Relaxed structures from a DFT study of MoCp adsorbed on Mo(111)

They can include metastable forms and reference structures, such as a clean host or a free molecule. Learned potentials proposed many of the starting structures, and made any amorphous part.

A slab (C5H5Mo85), relaxed in rev-vdW-DF2 with the first 42 atoms held:
95
Lattice="11.7814 0 0 -5.8907 10.203 0 0 0 27.5" pbc="T T F"
Mo 9.257 0.486 6
Mo 1.683 1.943 6
Mo 5.891 3.401 6
Mo -1.683 4.859 6
Mo 2.525 6.316 6
Mo 6.732 7.774 6
Mo -0.841 9.231 6
Mo 6.732 0.972 6.909
Mo -0.841 2.429 6.909
Mo 3.366 3.887 6.909
Mo 7.574 5.344 6.909
Mo 0 6.802 6.909
Mo 4.208 8.26 6.909
Mo -3.366 9.717 6.909
Mo 0 0 7.818
Mo 4.208 1.458 7.818
Mo 8.415 2.915 7.818
Mo 0.842 4.373 7.818
Mo 5.049 5.83 7.818
Mo -2.525 7.288 7.818
Mo 1.683 8.745 7.818
Mo 9.257 0.486 8.727
Mo 1.683 1.943 8.727
Mo 5.891 3.401 8.727
Mo -1.683 4.859 8.727
Mo 2.525 6.316 8.727
Mo 6.732 7.774 8.727
Mo -0.841 9.231 8.727
Mo 6.732 0.972 9.636
Mo -0.841 2.429 9.636
Mo 3.366 3.887 9.636
Mo 7.574 5.344 9.636
Mo 0 6.802 9.636
Mo 4.208 8.26 9.636
Mo -3.366 9.717 9.636
Mo 0 0 10.545
Mo 4.208 1.458 10.545
Mo 8.415 2.915 10.545
Mo 0.842 4.373 10.545
Mo 5.049 5.83 10.545
Mo -2.525 7.288 10.545
Mo 1.683 8.745 10.545
Mo 2.522 6.315 11.449
Mo 9.258 0.487 11.467
Mo 1.682 1.945 11.472
Mo 5.89 3.399 11.472
Mo -1.687 4.861 11.471
Mo 6.731 7.772 11.468
Mo -0.843 9.233 11.468
Mo 6.733 0.97 12.394
Mo -0.845 2.425 12.395
Mo 3.366 3.889 12.363
Mo 7.574 5.335 12.395
Mo -0.02 6.793 12.382
Mo 4.217 8.261 12.383
Mo -3.365 9.712 12.39
Mo 4.183 1.485 13.304
Mo 8.423 2.917 13.299
Mo 0.85 4.371 13.298
Mo 5.031 5.82 13.301
Mo -2.535 7.286 13.299
Mo 1.679 8.743 13.303
Mo 5.889 10.191 13.295
Mo 2.507 6.345 14.108
Mo 1.659 1.95 14.227
Mo 5.899 3.394 14.23
Mo 9.253 0.486 14.269
Mo -1.668 4.842 14.279
Mo 6.717 7.733 14.266
Mo -0.837 9.237 14.258
Mo 6.712 1.001 15.019
Mo -0.826 2.418 15.035
Mo 7.565 5.325 15.036
Mo -0.048 6.807 15.043
Mo 4.228 8.281 15.045
Mo -3.377 9.72 15.008
Mo 3.35 3.903 15.131
Mo 4.21 1.379 15.768
Mo 8.415 2.915 15.75
Mo -2.533 7.299 15.761
Mo 1.679 8.727 15.846
Mo 5.889 10.187 15.763
Mo 0.87 4.377 15.901
Mo 5.012 5.821 15.897
Mo 2.467 6.451 16.62
C 2.69 3.523 17.384
C 4.104 4.012 17.385
H 2.49 2.462 17.595
H 4.92 3.303 17.589
C 1.877 4.56 18.08
C 4.105 5.329 18.078
H 0.928 4.334 18.578
C 2.775 5.57 18.603
H 4.992 5.739 18.573
H 2.536 6.27 19.405

A slab (C5H5Mo85), relaxed in rev-vdW-DF2 with the first 42 atoms held:
95
Lattice="11.7814 0 0 -5.8907 10.203 0 0 0 27.5" pbc="T T F"
Mo 9.257 0.486 6
Mo 1.683 1.943 6
Mo 5.891 3.401 6
Mo -1.683 4.859 6
Mo 2.525 6.316 6
Mo 6.732 7.774 6
Mo -0.841 9.231 6
Mo 6.732 0.972 6.909
Mo -0.841 2.429 6.909
Mo 3.366 3.887 6.909
Mo 7.574 5.344 6.909
Mo 0 6.802 6.909
Mo 4.208 8.26 6.909
Mo -3.366 9.717 6.909
Mo 0 0 7.818
Mo 4.208 1.458 7.818
Mo 8.415 2.915 7.818
Mo 0.842 4.373 7.818
Mo 5.049 5.83 7.818
Mo -2.525 7.288 7.818
Mo 1.683 8.745 7.818
Mo 9.257 0.486 8.727
Mo 1.683 1.943 8.727
Mo 5.891 3.401 8.727
Mo -1.683 4.859 8.727
Mo 2.525 6.316 8.727
Mo 6.732 7.774 8.727
Mo -0.841 9.231 8.727
Mo 6.732 0.972 9.636
Mo -0.841 2.429 9.636
Mo 3.366 3.887 9.636
Mo 7.574 5.344 9.636
Mo 0 6.802 9.636
Mo 4.208 8.26 9.636
Mo -3.366 9.717 9.636
Mo 0 0 10.545
Mo 4.208 1.458 10.545
Mo 8.415 2.915 10.545
Mo 0.842 4.373 10.545
Mo 5.049 5.83 10.545
Mo -2.525 7.288 10.545
Mo 1.683 8.745 10.545
Mo 9.255 0.488 11.472
Mo 1.683 1.945 11.469
Mo 5.889 3.402 11.45
Mo -1.684 4.856 11.465
Mo 2.527 6.318 11.467
Mo 6.733 7.774 11.469
Mo -0.843 9.234 11.466
Mo 6.738 0.957 12.394
Mo -0.841 2.424 12.403
Mo 3.353 3.885 12.393
Mo 7.58 5.348 12.394
Mo -0.001 6.798 12.396
Mo 4.208 8.257 12.404
Mo -3.37 9.713 12.402
Mo 11.776 0 13.289
Mo 4.206 1.458 13.298
Mo 8.407 2.914 13.299
Mo 0.843 4.378 13.29
Mo 5.049 5.825 13.297
Mo -2.528 7.279 13.288
Mo 1.671 8.745 13.288
Mo 5.886 3.396 14.157
Mo 9.263 0.471 14.301
Mo 1.657 1.939 14.297
Mo -1.677 4.847 14.287
Mo 2.527 6.329 14.293
Mo 6.729 7.788 14.3
Mo -0.861 9.225 14.29
Mo 6.729 0.957 15.05
Mo -0.835 2.427 15.033
Mo 3.351 3.887 15.045
Mo 7.58 5.346 15.047
Mo -0.007 6.799 15.021
Mo 4.199 8.268 15.032
Mo -3.378 9.707 15.03
Mo 5.885 10.201 15.746
Mo 4.208 1.467 15.792
Mo 8.396 2.915 15.795
Mo 0.837 4.388 15.753
Mo 5.047 5.814 15.794
Mo -2.52 7.28 15.753
Mo 1.664 8.735 15.752
Mo 5.889 3.399 16.73
C 7.002 2.888 18.74
C 6.746 4.292 18.747
C 5.331 4.487 18.738
H 5.597 1.135 18.812
C 5.739 2.212 18.766
H 7.98 2.412 18.8
H 3.641 3.008 18.809
C 4.71 3.198 18.768
H 7.497 5.077 18.755
H 4.814 5.445 18.802

A slab (C5H5Mo85), relaxed in rev-vdW-DF2 with the first 42 atoms held:
95
Lattice="11.7814 0 0 -5.8907 10.203 0 0 0 27.5" pbc="T T F"
Mo 9.257 0.486 6
Mo 1.683 1.943 6
Mo 5.891 3.401 6
Mo -1.683 4.859 6
Mo 2.525 6.316 6
Mo 6.732 7.774 6
Mo -0.841 9.231 6
Mo 6.732 0.972 6.909
Mo -0.841 2.429 6.909
Mo 3.366 3.887 6.909
Mo 7.574 5.344 6.909
Mo 0 6.802 6.909
Mo 4.208 8.26 6.909
Mo -3.366 9.717 6.909
Mo 0 0 7.818
Mo 4.208 1.458 7.818
Mo 8.415 2.915 7.818
Mo 0.842 4.373 7.818
Mo 5.049 5.83 7.818
Mo -2.525 7.288 7.818
Mo 1.683 8.745 7.818
Mo 9.257 0.486 8.727
Mo 1.683 1.943 8.727
Mo 5.891 3.401 8.727
Mo -1.683 4.859 8.727
Mo 2.525 6.316 8.727
Mo 6.732 7.774 8.727
Mo -0.841 9.231 8.727
Mo 6.732 0.972 9.636
Mo -0.841 2.429 9.636
Mo 3.366 3.887 9.636
Mo 7.574 5.344 9.636
Mo 0 6.802 9.636
Mo 4.208 8.26 9.636
Mo -3.366 9.717 9.636
Mo 0 0 10.545
Mo 4.208 1.458 10.545
Mo 8.415 2.915 10.545
Mo 0.842 4.373 10.545
Mo 5.049 5.83 10.545
Mo -2.525 7.288 10.545
Mo 1.683 8.745 10.545
Mo 1.682 1.938 11.449
Mo 9.255 0.488 11.466
Mo 5.89 3.401 11.467
Mo -1.682 4.862 11.46
Mo 2.524 6.315 11.467
Mo 6.734 7.779 11.473
Mo -0.845 9.229 11.472
Mo 6.729 0.968 12.393
Mo -0.853 2.421 12.375
Mo 3.376 3.892 12.381
Mo 7.574 5.348 12.393
Mo -0.004 6.801 12.396
Mo 4.202 8.258 12.395
Mo -3.366 9.72 12.374
Mo 0.013 0.003 13.304
Mo 4.189 1.441 13.3
Mo 8.415 2.92 13.293
Mo 0.838 4.366 13.307
Mo 5.05 5.819 13.293
Mo -2.546 7.306 13.297
Mo 1.681 8.743 13.29
Mo 1.691 1.959 14.134
Mo -0.851 9.226 14.237
Mo 9.241 0.492 14.271
Mo 5.879 3.374 14.267
Mo -1.681 4.859 14.254
Mo 2.515 6.316 14.277
Mo 6.72 7.79 14.272
Mo 6.731 0.962 15.02
Mo -0.858 2.436 15.046
Mo 7.577 5.353 15.017
Mo -0.031 6.826 15.025
Mo 4.201 8.247 15.023
Mo 3.373 3.915 15.051
Mo -3.367 9.683 15.155
Mo 1.691 8.754 15.74
Mo 11.691 0.037 15.811
Mo 8.412 2.93 15.759
Mo 0.83 4.348 15.822
Mo 5.05 5.823 15.758
Mo -2.524 7.211 15.806
Mo 4.212 1.532 15.914
Mo 1.714 1.959 16.627
C -2.98 9.1 17.294
C -1.891 10.037 17.622
H -2.905 8.06 17.736
H -0.852 9.719 17.703
C -4.227 9.832 17.676
H -5.148 9.26 17.889
C 3.459 0.992 18.275
C 2.027 0.807 18.447
H 4.054 1.708 18.842
H 1.418 1.266 19.229

A slab (C5H5Mo85), relaxed in rev-vdW-DF2 with the first 42 atoms held:
95
Lattice="11.7814 0 0 -5.8907 10.203 0 0 0 27.5" pbc="T T F"
Mo 9.257 0.486 6
Mo 1.683 1.943 6
Mo 5.891 3.401 6
Mo -1.683 4.859 6
Mo 2.525 6.316 6
Mo 6.732 7.774 6
Mo -0.841 9.231 6
Mo 6.732 0.972 6.909
Mo -0.841 2.429 6.909
Mo 3.366 3.887 6.909
Mo 7.574 5.344 6.909
Mo 0 6.802 6.909
Mo 4.208 8.26 6.909
Mo -3.366 9.717 6.909
Mo 0 0 7.818
Mo 4.208 1.458 7.818
Mo 8.415 2.915 7.818
Mo 0.842 4.373 7.818
Mo 5.049 5.83 7.818
Mo -2.525 7.288 7.818
Mo 1.683 8.745 7.818
Mo 9.257 0.486 8.727
Mo 1.683 1.943 8.727
Mo 5.891 3.401 8.727
Mo -1.683 4.859 8.727
Mo 2.525 6.316 8.727
Mo 6.732 7.774 8.727
Mo -0.841 9.231 8.727
Mo 6.732 0.972 9.636
Mo -0.841 2.429 9.636
Mo 3.366 3.887 9.636
Mo 7.574 5.344 9.636
Mo 0 6.802 9.636
Mo 4.208 8.26 9.636
Mo -3.366 9.717 9.636
Mo 0 0 10.545
Mo 4.208 1.458 10.545
Mo 8.415 2.915 10.545
Mo 0.842 4.373 10.545
Mo 5.049 5.83 10.545
Mo -2.525 7.288 10.545
Mo 1.683 8.745 10.545
Mo 9.256 0.488 11.466
Mo 1.682 1.945 11.472
Mo 5.89 3.402 11.47
Mo -1.684 4.86 11.451
Mo 2.523 6.313 11.466
Mo 6.735 7.776 11.467
Mo -0.84 9.231 11.469
Mo 6.729 0.968 12.402
Mo -0.836 2.414 12.394
Mo 3.367 3.881 12.404
Mo 7.56 5.341 12.392
Mo 0.006 6.806 12.394
Mo 4.207 8.255 12.396
Mo -3.365 9.714 12.404
Mo 11.769 -0.001 13.288
Mo 4.202 1.458 13.289
Mo 8.413 2.915 13.296
Mo 0.833 4.371 13.3
Mo 5.051 5.835 13.29
Mo -2.525 7.282 13.298
Mo 1.679 8.737 13.288
Mo -1.689 4.852 14.157
Mo 9.236 0.48 14.29
Mo 1.689 1.927 14.302
Mo 5.866 3.396 14.297
Mo 2.532 6.305 14.287
Mo 6.735 7.786 14.294
Mo -0.845 9.246 14.298
Mo 6.72 0.961 15.03
Mo -0.845 2.413 15.05
Mo 3.373 3.884 15.032
Mo 7.56 5.343 15.046
Mo 0.007 6.804 15.046
Mo 4.2 8.257 15.021
Mo -3.375 9.725 15.033
Mo 4.202 1.456 15.746
Mo 8.413 2.921 15.794
Mo 0.82 4.374 15.793
Mo 5.045 5.846 15.753
Mo -2.524 7.27 15.793
Mo 1.687 8.736 15.753
Mo 5.872 10.191 15.752
Mo -1.686 4.852 16.73
C 9.432 3.83 18.741
C -1.753 6.064 18.747
H 8.842 2.916 18.808
H -0.239 3.06 18.786
C -0.92 3.907 18.756
C -2.86 5.164 18.762
C -0.552 5.283 18.754
H 7.872 5.444 18.782
H 0.461 5.677 18.795
H -1.806 7.15 18.807
